Relaxed structures from a DFT study of Ti(OMe)4 adsorbed on hydroxylated α-Al2O3(0001), with 15.3 bridging OH per nm²

They can include metastable forms and reference structures, such as a clean host or a free molecule. Learned potentials proposed many of the starting structures, and made any amorphous part.

The free adsorbate (C4H12O4Ti), relaxed in r2SCAN+rVV10:
21
C4H12O4Ti
Ti -0.002 0.007 -0.004
C -0.719 -0.3 2.926
O -0.842 -0.416 1.536
H 0.121 0.349 3.198
H -1.636 0.123 3.346
H -0.558 -1.286 3.373
C 0.175 -2.11 -2.168
O 0.405 -1.482 -0.937
H 1.129 -2.384 -2.629
H -0.367 -1.451 -2.855
H -0.412 -3.022 -2.021
C -2.37 1.621 -0.989
O -1.094 1.043 -0.998
H -2.289 2.711 -0.94
H -2.957 1.274 -0.131
H -2.905 1.356 -1.906
C 2.915 0.786 0.232
O 1.526 0.883 0.386
H 3.278 1.591 -0.415
H 3.199 -0.174 -0.21
H 3.404 0.879 1.206

A slab (Al49C4H33O88Ti), relaxed in r2SCAN+rVV10 with the first 35 atoms held:
175
Lattice="12.5758 0 0 -6.2879 10.891 0 0 0 31" pbc="T T F"
Al 0.001 0 5
Al 8.085 1.556 5
Al 3.594 3.112 5
Al -0.897 4.668 5
Al 7.187 6.224 5
Al 2.696 7.78 5
Al -1.796 9.335 5
O 11.002 0.59 5.137
O 1.299 1.069 5.137
O 3.871 1.453 5.137
O 6.511 2.146 5.137
O 9.383 2.625 5.137
O -0.621 3.009 5.137
O 2.019 3.702 5.137
O 4.892 4.181 5.137
O 7.464 4.565 5.137
O -2.472 5.258 5.137
O 0.401 5.737 5.137
O 2.972 6.121 5.137
O 5.612 6.814 5.137
O -4.091 7.293 5.137
O -1.519 7.677 5.137
O 1.121 8.369 5.137
O 3.994 8.848 5.137
O 6.565 9.233 5.137
O -3.37 9.925 5.137
O -0.498 10.404 5.137
O 2.074 10.789 5.137
Al 5.391 1.038 6.002
Al 0.899 2.594 6.002
Al 8.984 4.149 6.002
Al 4.492 5.705 6.002
Al 0.001 7.261 6.002
Al -4.49 8.817 6.002
Al 3.594 10.373 6.002
Al 2.695 0.519 6.282
Al 10.78 2.074 6.282
Al 6.29 3.631 6.28
Al 1.797 5.187 6.28
Al -2.695 6.743 6.28
Al 5.39 8.299 6.283
Al 0.9 9.854 6.28
O 4.276 0.067 7.28
O 6.789 0.558 7.277
O 9.6 0.932 7.278
O -0.214 1.621 7.281
O 2.296 2.12 7.283
O 5.109 2.492 7.281
O 7.87 3.176 7.279
O 10.382 3.67 7.276
O 0.618 4.044 7.282
O 3.378 4.731 7.28
O 5.889 5.224 7.279
O 8.699 5.6 7.278
O -1.118 6.29 7.275
O 1.399 6.782 7.276
O 4.206 7.154 7.283
O 6.971 7.845 7.28
O -3.093 8.34 7.278
O -0.285 8.713 7.278
O 2.48 9.4 7.279
O 4.993 9.892 7.281
O -4.774 10.269 7.281
Al 3.598 3.112 8.146
Al -0.9 4.667 8.146
Al 7.188 6.222 8.149
Al 0.002 -0.001 8.156
Al 8.089 1.551 8.15
Al 2.692 7.778 8.157
Al -1.797 9.336 8.151
Al 5.39 1.037 8.611
Al 0.898 2.595 8.616
Al 8.98 4.147 8.61
Al 4.49 5.711 8.613
Al -0.005 7.268 8.604
Al -4.494 8.819 8.614
Al 3.595 10.366 8.615
O 3.861 1.676 9.45
O 0.195 5.631 9.441
O 8.364 0.118 9.463
O 11.189 0.475 9.469
O 1.116 0.968 9.472
O 6.702 2.032 9.461
O 9.2 2.518 9.465
O -0.625 3.229 9.458
O 2.215 3.607 9.488
O 4.697 4.087 9.484
O 7.464 4.785 9.461
O -2.292 5.141 9.469
O 2.96 6.318 9.467
O 5.805 6.7 9.464
O 8.303 7.187 9.465
O -1.52 7.901 9.463
O 1.307 8.256 9.459
O 3.805 8.731 9.468
O 6.567 9.456 9.471
O -3.186 9.814 9.471
O -0.682 10.3 9.466
Al 2.697 0.518 10.4
Al 10.783 2.069 10.384
Al 6.3 3.623 10.388
Al 1.753 5.196 10.359
Al -2.691 6.739 10.383
Al 5.391 8.296 10.406
Al 0.905 9.847 10.383
Al 12.558 0.018 10.732
Al 8.066 1.572 10.722
Al 3.586 3.112 10.711
Al -0.921 4.68 10.719
Al 7.172 6.242 10.715
Al 2.679 7.787 10.738
Al -1.817 9.356 10.721
O 5.137 2.635 11.517
O 0.633 4.218 11.54
O 4.225 7.336 11.531
O 6.947 0.438 11.616
H 4.823 0.606 11.643
O 9.608 1.101 11.569
O -0.417 1.546 11.629
O 2.454 2.01 11.607
H 0.334 2.164 11.642
O 7.674 3.098 11.627
O -2.035 3.552 11.62
H 8.433 3.705 11.646
O 6.047 5.107 11.605
H 4.008 5.244 11.627
O 8.71 5.763 11.568
O -1.314 6.208 11.624
O 1.538 6.65 11.551
H -0.565 6.83 11.62
O 6.775 7.76 11.633
O -2.937 8.219 11.612
O -0.277 8.876 11.572
O 2.266 9.313 11.628
O 5.133 9.786 11.599
O -4.764 10.44 11.58
O -2.214 10.876 11.629
H 7.524 8.38 11.658
H 3.035 9.908 11.656
O 3.26 4.63 11.79
H 7.371 0.139 12.424
H -1.612 3.251 12.428
H 0.819 4.499 12.45
H 6.443 4.785 12.419
H -2.527 7.93 12.43
H 9.771 1.372 12.472
H 2.844 1.821 12.468
H 5.188 2.783 12.465
H 8.875 6.03 12.471
H 1.608 6.411 12.482
H 4.389 7.147 12.461
H -0.12 9.175 12.467
H 5.436 9.475 12.454
H -4.602 10.727 12.478
O 1.5 5.166 13.91
H 6.35 6.762 13.87
O 3.902 2.884 13.985
Ti 3.287 4.623 14.036
O 4.431 6.056 13.976
H -0.502 5.28 14.324
C 5.683 6.273 14.589
H 3.69 1.001 14.79
H 5.332 1.666 14.82
C 4.273 1.917 14.937
C 0.458 5.294 14.851
H 6.139 5.332 14.922
H 0.541 6.244 15.39
H 5.565 6.922 15.463
H 0.483 4.477 15.578
H 4.101 2.298 15.949
O 3.265 4.569 15.868
H 3.18 6.579 16.37
C 3.18 5.583 16.83
H 2.261 5.476 17.416
H 4.029 5.52 17.519

A slab (Al49C4H33O88Ti), relaxed in r2SCAN+rVV10 with the first 35 atoms held:
175
Lattice="12.5758 0 0 -6.2879 10.891 0 0 0 31" pbc="T T F"
Al 0.001 0 5
Al 8.085 1.556 5
Al 3.594 3.112 5
Al -0.897 4.668 5
Al 7.187 6.224 5
Al 2.696 7.78 5
Al -1.796 9.335 5
O 11.002 0.59 5.137
O 1.299 1.069 5.137
O 3.871 1.453 5.137
O 6.511 2.146 5.137
O 9.383 2.625 5.137
O -0.621 3.009 5.137
O 2.019 3.702 5.137
O 4.892 4.181 5.137
O 7.464 4.565 5.137
O -2.472 5.258 5.137
O 0.401 5.737 5.137
O 2.972 6.121 5.137
O 5.612 6.814 5.137
O -4.091 7.293 5.137
O -1.519 7.677 5.137
O 1.121 8.369 5.137
O 3.994 8.848 5.137
O 6.565 9.233 5.137
O -3.37 9.925 5.137
O -0.498 10.404 5.137
O 2.074 10.789 5.137
Al 5.391 1.038 6.002
Al 0.899 2.594 6.002
Al 8.984 4.149 6.002
Al 4.492 5.705 6.002
Al 0.001 7.261 6.002
Al -4.49 8.817 6.002
Al 3.594 10.373 6.002
Al 2.695 0.519 6.282
Al 10.78 2.074 6.281
Al 6.29 3.631 6.28
Al 1.797 5.187 6.28
Al -2.695 6.743 6.279
Al 5.39 8.299 6.283
Al 0.9 9.854 6.28
O 4.276 0.067 7.28
O 6.789 0.558 7.277
O 9.6 0.932 7.278
O -0.214 1.62 7.281
O 2.296 2.12 7.282
O 5.109 2.492 7.281
O 7.87 3.176 7.279
O 10.382 3.67 7.276
O 0.618 4.044 7.281
O 3.378 4.731 7.279
O 5.889 5.224 7.279
O 8.699 5.6 7.278
O -1.118 6.29 7.275
O 1.399 6.783 7.276
O 4.206 7.154 7.283
O 6.971 7.845 7.28
O -3.093 8.34 7.278
O -0.285 8.713 7.278
O 2.48 9.4 7.279
O 4.993 9.892 7.281
O -4.774 10.269 7.281
Al 3.598 3.112 8.146
Al -0.9 4.667 8.146
Al 7.188 6.222 8.149
Al 0.002 -0.001 8.156
Al 8.089 1.551 8.15
Al 2.692 7.778 8.157
Al -1.797 9.336 8.151
Al 5.39 1.037 8.611
Al 0.898 2.595 8.615
Al 8.98 4.147 8.61
Al 4.49 5.711 8.612
Al -0.005 7.268 8.604
Al -4.494 8.819 8.614
Al 3.594 10.366 8.615
O 3.861 1.675 9.45
O 0.195 5.631 9.441
O 8.364 0.118 9.463
O 11.189 0.475 9.469
O 1.116 0.968 9.472
O 6.701 2.032 9.461
O 9.2 2.518 9.465
O -0.625 3.229 9.457
O 2.215 3.606 9.488
O 4.697 4.087 9.484
O 7.464 4.785 9.462
O -2.292 5.141 9.469
O 2.96 6.318 9.467
O 5.805 6.7 9.464
O 8.303 7.187 9.465
O -1.52 7.901 9.463
O 1.307 8.256 9.459
O 3.805 8.731 9.468
O 6.567 9.456 9.471
O -3.186 9.814 9.471
O -0.682 10.3 9.466
Al 2.697 0.517 10.399
Al 10.783 2.069 10.384
Al 6.299 3.623 10.389
Al 1.753 5.196 10.359
Al -2.691 6.739 10.383
Al 5.391 8.295 10.405
Al 0.905 9.847 10.383
Al 12.558 0.018 10.732
Al 8.066 1.572 10.722
Al 3.586 3.112 10.71
Al -0.92 4.68 10.719
Al 7.172 6.242 10.715
Al 2.679 7.787 10.738
Al -1.817 9.356 10.721
O 5.136 2.635 11.517
O 0.634 4.218 11.539
O 4.225 7.337 11.531
O 6.947 0.438 11.616
H 4.823 0.606 11.644
O 9.607 1.101 11.569
O -0.417 1.546 11.629
O 2.455 2.01 11.608
H 0.334 2.164 11.642
O 7.673 3.098 11.628
O -2.035 3.552 11.619
H 8.432 3.706 11.647
O 6.045 5.108 11.604
H 4.01 5.242 11.627
O 8.71 5.763 11.568
O -1.314 6.208 11.624
O 1.538 6.65 11.551
H -0.565 6.829 11.62
O 6.775 7.76 11.633
O -2.938 8.219 11.612
O -0.277 8.877 11.572
O 2.266 9.313 11.628
O 5.133 9.786 11.599
O -4.764 10.44 11.579
O -2.214 10.877 11.628
H 7.524 8.379 11.658
H 3.035 9.908 11.656
O 3.259 4.63 11.789
H 7.371 0.139 12.424
H -1.613 3.25 12.428
H 0.82 4.497 12.449
H 6.437 4.785 12.42
H -2.527 7.931 12.431
H 9.771 1.371 12.472
H 2.846 1.816 12.466
H 5.186 2.786 12.464
H 8.874 6.033 12.471
H 1.606 6.411 12.482
H 4.392 7.142 12.46
H -0.121 9.177 12.467
H 5.435 9.474 12.454
H -4.603 10.726 12.478
O 1.494 5.164 13.911
H 6.347 6.757 13.878
O 3.912 2.889 13.982
Ti 3.282 4.622 14.033
O 4.425 6.056 13.975
H -0.513 5.244 14.312
C 5.678 6.264 14.591
H 3.704 1.013 14.8
H 5.351 1.665 14.792
C 0.444 5.285 14.843
C 4.296 1.924 14.931
H 6.13 5.318 14.916
H 0.504 6.246 15.366
H 5.562 6.904 15.472
H 0.482 4.481 15.584
H 4.148 2.312 15.944
O 3.259 4.56 15.866
H 3.16 6.572 16.361
C 3.153 5.577 16.823
H 2.224 5.469 17.393
H 3.991 5.517 17.527

A slab (Al49C4H33O88Ti), relaxed in r2SCAN+rVV10 with the first 35 atoms held:
175
Lattice="12.5758 0 0 -6.2879 10.891 0 0 0 31" pbc="T T F"
Al 0.001 0 5
Al 8.085 1.556 5
Al 3.594 3.112 5
Al -0.897 4.668 5
Al 7.187 6.224 5
Al 2.696 7.78 5
Al -1.796 9.335 5
O 11.002 0.59 5.137
O 1.299 1.069 5.137
O 3.871 1.453 5.137
O 6.511 2.146 5.137
O 9.383 2.625 5.137
O -0.621 3.009 5.137
O 2.019 3.702 5.137
O 4.892 4.181 5.137
O 7.464 4.565 5.137
O -2.472 5.258 5.137
O 0.401 5.737 5.137
O 2.972 6.121 5.137
O 5.612 6.814 5.137
O -4.091 7.293 5.137
O -1.519 7.677 5.137
O 1.121 8.369 5.137
O 3.994 8.848 5.137
O 6.565 9.233 5.137
O -3.37 9.925 5.137
O -0.498 10.404 5.137
O 2.074 10.789 5.137
Al 5.391 1.038 6.002
Al 0.899 2.594 6.002
Al 8.984 4.149 6.002
Al 4.492 5.705 6.002
Al 0.001 7.261 6.002
Al -4.49 8.817 6.002
Al 3.594 10.373 6.002
Al 2.697 0.519 6.28
Al 10.78 2.075 6.28
Al 6.288 3.631 6.279
Al 1.797 5.187 6.283
Al -2.693 6.742 6.28
Al 5.39 8.298 6.282
Al 0.899 9.853 6.281
O 4.277 0.064 7.279
O 6.788 0.559 7.276
O 9.601 0.932 7.281
O -0.215 1.619 7.279
O 2.296 2.112 7.279
O 5.106 2.489 7.277
O 7.864 3.178 7.275
O 10.382 3.671 7.276
O 0.613 4.042 7.283
O 3.377 4.733 7.28
O 5.89 5.228 7.278
O 8.697 5.601 7.278
O -1.113 6.288 7.28
O 1.4 6.78 7.281
O 4.208 7.157 7.281
O 6.97 7.846 7.28
O -3.092 8.338 7.277
O -0.281 8.711 7.278
O 2.48 9.399 7.281
O 4.991 9.899 7.283
O -4.772 10.271 7.281
Al 0.005 0 8.146
Al 8.082 1.555 8.146
Al 3.594 3.11 8.149
Al -0.901 4.667 8.157
Al 7.185 6.224 8.151
Al 2.697 7.778 8.157
Al -1.792 9.33 8.15
Al 5.387 1.035 8.61
Al 0.897 2.599 8.613
Al 8.977 4.156 8.604
Al 4.488 5.707 8.614
Al 0.001 7.253 8.615
Al -4.491 8.816 8.611
Al 3.593 10.374 8.615
O 9.178 2.519 9.441
O 6.556 9.454 9.45
O 8.358 0.117 9.457
O 11.197 0.494 9.487
O 1.103 0.974 9.484
O 3.871 1.673 9.462
O 6.69 2.029 9.469
O -0.633 3.206 9.467
O 2.212 3.589 9.464
O 4.71 4.075 9.465
O 7.463 4.789 9.463
O -2.286 5.144 9.459
O 0.212 5.619 9.468
O 2.973 6.343 9.471
O 5.796 6.701 9.471
O 8.3 7.188 9.466
O -1.517 7.897 9.463
O 1.308 8.254 9.469
O 3.81 8.747 9.472
O -3.18 9.811 9.462
O -0.681 10.297 9.465
Al 2.706 0.511 10.389
Al 10.736 2.084 10.358
Al 6.291 3.627 10.383
Al 1.798 5.183 10.406
Al -2.688 6.735 10.383
Al 5.391 8.296 10.399
Al 0.902 9.848 10.384
Al 8.062 1.568 10.718
Al 3.578 3.13 10.715
Al -0.914 4.675 10.739
Al 7.166 6.244 10.721
Al 2.676 7.796 10.732
Al -1.815 9.351 10.722
Al 6.279 10.89 10.711
O 9.616 1.106 11.539
O 10.52 3.538 11.549
O 0.632 4.225 11.533
O -4.746 10.414 11.52
O 6.948 0.44 11.619
H 4.837 0.595 11.647
O 2.45 1.996 11.602
H 0.416 2.127 11.63
O 5.116 2.651 11.568
O 7.668 3.096 11.623
H 8.417 3.717 11.619
O 3.181 4.647 11.634
O 6.045 5.107 11.612
O 8.705 5.765 11.572
O -1.328 6.201 11.628
O 1.539 6.674 11.599
O 4.219 7.326 11.578
O 6.768 7.764 11.628
O -2.934 8.216 11.617
H 7.517 8.385 11.644
O -0.274 8.88 11.569
O 2.278 9.325 11.629
O 5.147 9.788 11.605
H 3.03 9.943 11.642
O -2.209 10.877 11.628
H 3.93 5.267 11.658
H -0.558 6.795 11.657
O -0.337 1.517 11.789
H 7.371 0.137 12.427
H 9.799 1.39 12.448
H 2.841 1.675 12.419
H 6.456 4.819 12.431
H -2.507 7.917 12.423
H 5.28 2.922 12.471
H 10.588 3.3 12.481
H 0.804 4.025 12.459
H 8.861 6.066 12.467
H 1.84 6.362 12.454
H 4.383 7.61 12.477
H -0.111 9.15 12.472
H 5.537 9.597 12.465
H -4.689 10.56 12.467
O 10.472 2.07 13.908
H 2.763 3.626 13.893
Ti -0.324 1.504 14.033
O 0.844 2.919 13.973
O -6.005 10.655 13.986
H 8.461 2.145 14.291
C 2.108 3.082 14.58
H -4.713 9.244 14.733
H 2.566 2.115 14.824
C 9.413 2.197 14.83
H 6.141 8.853 14.889
C 6.874 9.666 14.94
H 9.465 3.163 15.341
H 2.009 3.654 15.509
H 9.448 1.401 15.581
O -0.352 1.447 15.867
H -5.715 10.096 15.947
H -0.41 3.462 16.357
C -0.461 2.469 16.82
H 11.165 2.389 17.359
H 0.351 2.385 17.551

A slab (Al49C4H33O88Ti), relaxed in r2SCAN+rVV10 with the first 35 atoms held:
175
Lattice="12.5758 0 0 -6.2879 10.891 0 0 0 31" pbc="T T F"
Al 0.001 0 5
Al 8.085 1.556 5
Al 3.594 3.112 5
Al -0.897 4.668 5
Al 7.187 6.224 5
Al 2.696 7.78 5
Al -1.796 9.335 5
O 11.002 0.59 5.137
O 1.299 1.069 5.137
O 3.871 1.453 5.137
O 6.511 2.146 5.137
O 9.383 2.625 5.137
O -0.621 3.009 5.137
O 2.019 3.702 5.137
O 4.892 4.181 5.137
O 7.464 4.565 5.137
O -2.472 5.258 5.137
O 0.401 5.737 5.137
O 2.972 6.121 5.137
O 5.612 6.814 5.137
O -4.091 7.293 5.137
O -1.519 7.677 5.137
O 1.121 8.369 5.137
O 3.994 8.848 5.137
O 6.565 9.233 5.137
O -3.37 9.925 5.137
O -0.498 10.404 5.137
O 2.074 10.789 5.137
Al 5.391 1.038 6.002
Al 0.899 2.594 6.002
Al 8.984 4.149 6.002
Al 4.492 5.705 6.002
Al 0.001 7.261 6.002
Al -4.49 8.817 6.002
Al 3.594 10.373 6.002
Al 2.696 0.519 6.281
Al 10.779 2.075 6.281
Al 6.289 3.631 6.281
Al 1.798 5.187 6.28
Al -2.694 6.742 6.282
Al 5.39 8.298 6.282
Al 0.9 9.855 6.28
O 4.275 0.063 7.279
O 6.787 0.557 7.278
O 9.596 0.933 7.279
O -0.218 1.621 7.279
O 2.297 2.114 7.276
O 5.104 2.486 7.279
O 7.87 3.178 7.279
O 10.382 3.671 7.278
O 0.614 4.045 7.277
O 3.377 4.732 7.277
O 5.892 5.226 7.278
O 8.701 5.602 7.28
O -1.114 6.289 7.279
O 1.4 6.782 7.277
O 4.209 7.155 7.279
O 6.972 7.844 7.28
O -3.093 8.344 7.284
O -0.281 8.714 7.28
O 2.479 9.4 7.279
O 4.991 9.895 7.276
O -4.771 10.268 7.285
Al 3.592 3.11 8.148
Al -1.79 9.337 8.148
Al 8.084 1.554 8.153
Al -0.897 4.666 8.15
Al 7.188 6.223 8.152
Al 2.698 7.777 8.151
Al 6.284 10.889 8.152
Al 5.388 1.041 8.611
Al 0.893 2.596 8.608
Al 8.981 4.147 8.612
Al 4.491 5.701 8.611
Al 0.002 7.26 8.61
Al -4.491 8.824 8.616
Al 3.587 10.373 8.613
O 8.357 0.117 9.466
O 11.183 0.474 9.47
O 1.1 0.965 9.459
O 3.861 1.651 9.466
O 6.702 2.036 9.456
O 9.2 2.519 9.467
O -0.622 3.233 9.463
O 2.205 3.59 9.457
O 4.705 4.068 9.459
O 7.465 4.79 9.465
O -2.287 5.144 9.467
O 0.216 5.631 9.466
O 2.975 6.341 9.464
O 5.798 6.698 9.469
O 8.301 7.194 9.471
O -1.526 7.896 9.451
O 1.309 8.254 9.463
O 3.808 8.742 9.465
O 6.557 9.452 9.454
O -3.172 9.825 9.498
O -0.696 10.307 9.477
Al 2.659 0.531 10.386
Al 10.782 2.071 10.388
Al 6.293 3.627 10.392
Al 1.804 5.182 10.385
Al -2.692 6.736 10.378
Al 5.39 8.295 10.381
Al 0.902 9.844 10.398
Al 12.553 0.016 10.73
Al 8.063 1.57 10.725
Al 3.575 3.124 10.715
Al -0.916 4.686 10.722
Al 7.166 6.239 10.726
Al 2.675 7.8 10.723
Al -1.798 9.332 10.713
O 5.127 2.655 11.515
O -0.262 8.857 11.538
O -4.755 10.44 11.527
O 6.913 0.45 11.583
H 4.904 0.579 11.628
O 9.605 1.096 11.567
O -0.424 1.541 11.626
O 2.454 1.991 11.579
O 7.668 3.094 11.629
O -2.041 3.556 11.613
H 8.427 3.7 11.65
O 0.625 4.21 11.568
O 3.174 4.643 11.629
O 6.039 5.113 11.608
O 8.713 5.77 11.564
O -1.315 6.213 11.625
O 1.557 6.66 11.611
H -0.563 6.832 11.641
O 4.218 7.324 11.57
O 6.773 7.77 11.623
O -2.92 8.223 11.63
H 7.521 8.39 11.6
O 2.276 9.32 11.628
O 5.149 9.772 11.617
H 0.339 2.144 11.65
H 3.935 5.249 11.651
H 3.018 9.946 11.654
O -2.13 10.85 11.795
H -1.636 3.259 12.431
H 6.399 4.788 12.437
H 1.965 6.374 12.432
H -2.472 7.881 12.409
H -0.178 9.18 12.449
H 5.555 9.486 12.439
H 7.139 0.176 12.475
H 9.763 1.345 12.477
H 2.788 1.83 12.472
H 5.23 2.649 12.467
H 0.788 4.483 12.47
H 8.894 6 12.474
H 4.372 7.611 12.47
H -4.529 10.439 12.469
H -4.543 8.134 13.849
O 4.019 1.773 13.914
O -3.779 10.035 14.01
O -0.465 9.992 13.98
Ti -2.122 10.826 14.059
H 3.888 3.773 14.311
C -4.364 8.904 14.607
C 3.838 2.817 14.843
H 0.287 8.253 14.789
H 1.398 9.634 14.769
C 0.356 9.338 14.922
H 7.248 9.175 15.052
H 2.857 2.745 15.327
H -3.722 8.497 15.397
H 4.613 2.789 15.616
H 0.044 9.598 15.937
O -2.067 10.786 15.887
H 2.255 0.179 16.474
C 3.269 0.113 16.889
H 3.484 1.047 17.42
H -2.993 10.187 17.617

The free adsorbate (C4H12O4Ti), relaxed in r2SCAN+rVV10:
21
C4H12O4Ti
Ti -0.216 -0.242 -0.201
C 1.17 -2.946 -0.138
O 0.578 -1.79 -0.665
H 1.07 -2.982 0.952
H 0.69 -3.833 -0.562
H 2.234 -2.973 -0.393
C 1.944 1.591 -1.361
O 0.814 1.163 -0.653
H 2.525 0.739 -1.728
H 2.582 2.196 -0.711
H 1.642 2.202 -2.216
C -2.848 0.821 -1.136
O -1.809 -0.115 -1.057
H -2.465 1.824 -1.356
H -3.411 0.863 -0.197
H -3.536 0.534 -1.937
C -0.181 0.621 2.712
O -0.456 -0.16 1.582
H -1.115 0.943 3.182
H 0.402 1.508 2.444
H 0.387 0.036 3.441
